Relaxed surfaces of Zn2GaBO5 (Pbam)

Miller indices refer to the conventional cell with roughly a = 9.3 Å, b = 12.3 Å, c = 3.0 Å. A slab's termination, or an adsorbate's site, needn't be the most stable one. Unless it was free, the lattice is the bulk crystal's, which may come from another functional.

A (041) slab (20 B, 20 Ga, 100 O and 40 Zn atoms), relaxed in r2SCAN with the first 62 atoms held:
180
Lattice="9.3836 0 0 0 17.1095 0 0 0 24.5111" pbc="T T F"
B 6.884 6.588 10.281
O 8.254 6.597 10.289
B 7.191 15.143 10.281
O 5.821 15.151 10.289
Zn 9.363 0.313 10.42
Zn 4.712 8.868 10.42
O 3.219 2.944 10.905
O 1.16 5.056 10.879
O 1.473 11.499 10.905
O 3.532 13.611 10.879
O 5.708 0.997 11.093
O 6.207 7.446 11.126
O 8.367 9.552 11.093
O 7.868 16.001 11.126
Zn 0 3.292 11.247
Zn 4.692 11.846 11.247
O 3.675 5.586 11.4
O 1.515 7.692 11.368
O 1.017 14.141 11.4
O 3.177 16.247 11.368
O 8.223 1.527 11.615
O 6.165 3.639 11.589
O 5.852 10.082 11.615
O 7.91 12.194 11.589
Zn 0.02 6.271 12.074
Zn 4.672 14.825 12.074
Ga 2.451 4.306 12.246
O 3.563 8.542 12.204
B 2.192 8.55 12.213
Ga 2.241 12.861 12.246
O 1.129 17.096 12.204
B 2.499 17.105 12.213
Zn 4.692 2.239 12.316
Zn 0 10.794 12.316
Ga 6.933 0.172 12.386
B 6.884 4.483 12.419
O 8.254 4.491 12.428
Ga 7.142 8.727 12.386
O 5.821 13.046 12.428
B 7.191 13.037 12.419
Zn 4.712 6.762 12.558
Zn 9.363 15.317 12.558
O 3.219 0.839 13.043
O 1.16 2.951 13.017
O 1.473 9.393 13.043
O 3.532 11.506 13.017
O 8.367 7.447 13.232
O 5.708 16.001 13.232
O 6.207 5.341 13.264
O 7.868 13.896 13.264
Zn 0 1.186 13.385
Zn 4.692 9.741 13.385
O 3.675 3.481 13.539
O 1.515 5.587 13.506
O 1.017 12.036 13.539
O 3.177 14.142 13.506
O 6.165 1.534 13.728
O 7.91 10.089 13.728
O 5.852 7.977 13.754
O 8.223 16.531 13.754
Zn 0.02 4.165 14.212
Zn 4.672 12.72 14.212
O 1.829 0.506 6.691
O 2.863 9.061 6.691
Zn 1.777 2.282 6.941
O 3.711 3.19 6.904
Zn 2.915 10.837 6.941
O 0.981 11.745 6.904
O 8.365 5.164 7.45
O 5.711 13.719 7.45
O 6.355 7.605 7.452
O 7.721 16.16 7.452
O 1.695 4.026 7.636
B 3.084 4.178 7.635
Zn 8.579 6.981 7.601
O 2.997 12.58 7.636
B 1.608 12.732 7.635
Zn 5.496 15.536 7.601
O 5.795 0.316 7.75
O 8.28 8.871 7.75
Zn 4.799 1.965 7.876
Zn 9.277 10.52 7.876
B 7.194 0.157 8.06
B 6.881 8.712 8.06
Zn 4.879 6.68 8.169
Ga 2.288 8.41 8.236
Zn 9.196 15.234 8.169
Ga 2.404 16.965 8.236
O 3.667 5.148 8.394
O 1.024 13.703 8.394
Ga 7.155 4.413 8.559
Ga 6.921 12.967 8.559
O 1.071 7.063 8.69
O 3.621 15.618 8.69
O 5.855 3.139 8.949
Zn 0.439 4.748 8.926
O 8.221 11.693 8.949
Zn 4.253 13.303 8.926
O 7.797 0.927 8.976
O 6.279 9.482 8.976
O 3.329 1.243 9.21
O 1.363 9.798 9.21
O 3.602 7.641 9.316
O 1.09 16.195 9.316
O 6.154 5.722 9.482
O 7.922 14.277 9.482
O 8.344 3.538 9.608
O 5.731 12.092 9.608
O 1.208 1.99 10.015
O 3.484 10.545 10.015
B 2.535 2.081 10.078
Zn 9.38 8.279 10.111
B 2.157 10.636 10.078
Zn 4.695 16.834 10.111
Ga 7.019 2.195 10.291
Zn 4.728 4.305 10.284
Ga 2.43 6.417 10.259
Ga 7.057 10.75 10.291
Zn 9.347 12.86 10.284
Ga 2.262 14.972 10.259
O 3.629 6.337 14.319
B 2.285 6.397 14.319
O 1.063 14.892 14.319
B 2.407 14.952 14.319
Zn 4.661 0.13 14.511
Ga 2.379 2.374 14.504
B 6.82 2.427 14.533
O 8.17 2.496 14.5
Zn 0.031 8.685 14.511
Ga 2.313 10.928 14.504
B 7.255 10.982 14.533
O 5.905 11.051 14.5
Ga 7.084 6.741 14.597
Ga 6.991 15.296 14.597
Zn 4.595 4.698 14.933
Zn 0.097 13.253 14.933
O 0.955 1.159 15.124
O 1.593 7.323 15.083
O 3.737 9.714 15.124
O 3.099 15.878 15.083
O 8.363 5.408 15.222
O 5.712 13.963 15.222
O 6.081 3.252 15.368
O 7.994 11.807 15.368
O 1.59 3.708 15.591
O 3.102 12.262 15.591
O 3.491 1.309 15.67
O 1.201 9.864 15.67
O 8.248 7.831 16.017
O 5.828 16.386 16.017
Ga 2.099 0.058 16.09
O 5.991 5.88 16.059
Ga 2.593 8.613 16.09
O 8.084 14.435 16.059
Ga 7.221 4.432 16.385
Zn 0.254 6.303 16.439
Ga 6.855 12.987 16.385
Zn 4.437 14.858 16.439
Zn 8.882 1.92 16.497
Zn 5.194 10.474 16.497
B 2.292 4.433 16.559
B 2.4 12.988 16.559
O 3.664 4.106 16.691
O 1.027 12.66 16.691
B 6.45 0.289 16.845
O 7.826 0.28 16.799
O 6.249 8.835 16.799
B 7.626 8.844 16.845
Zn 4.564 2.439 16.901
Zn 5.02 7.291 16.906
Zn 0.128 10.994 16.901
Zn 9.055 15.846 16.906
O 1.725 5.464 17.197
O 2.967 14.019 17.197
O 8.267 3.469 17.402
O 5.808 12.023 17.402
O 5.724 1.168 17.534
O 3.488 8.092 17.502
O 8.351 9.723 17.534
O 1.204 16.647 17.502
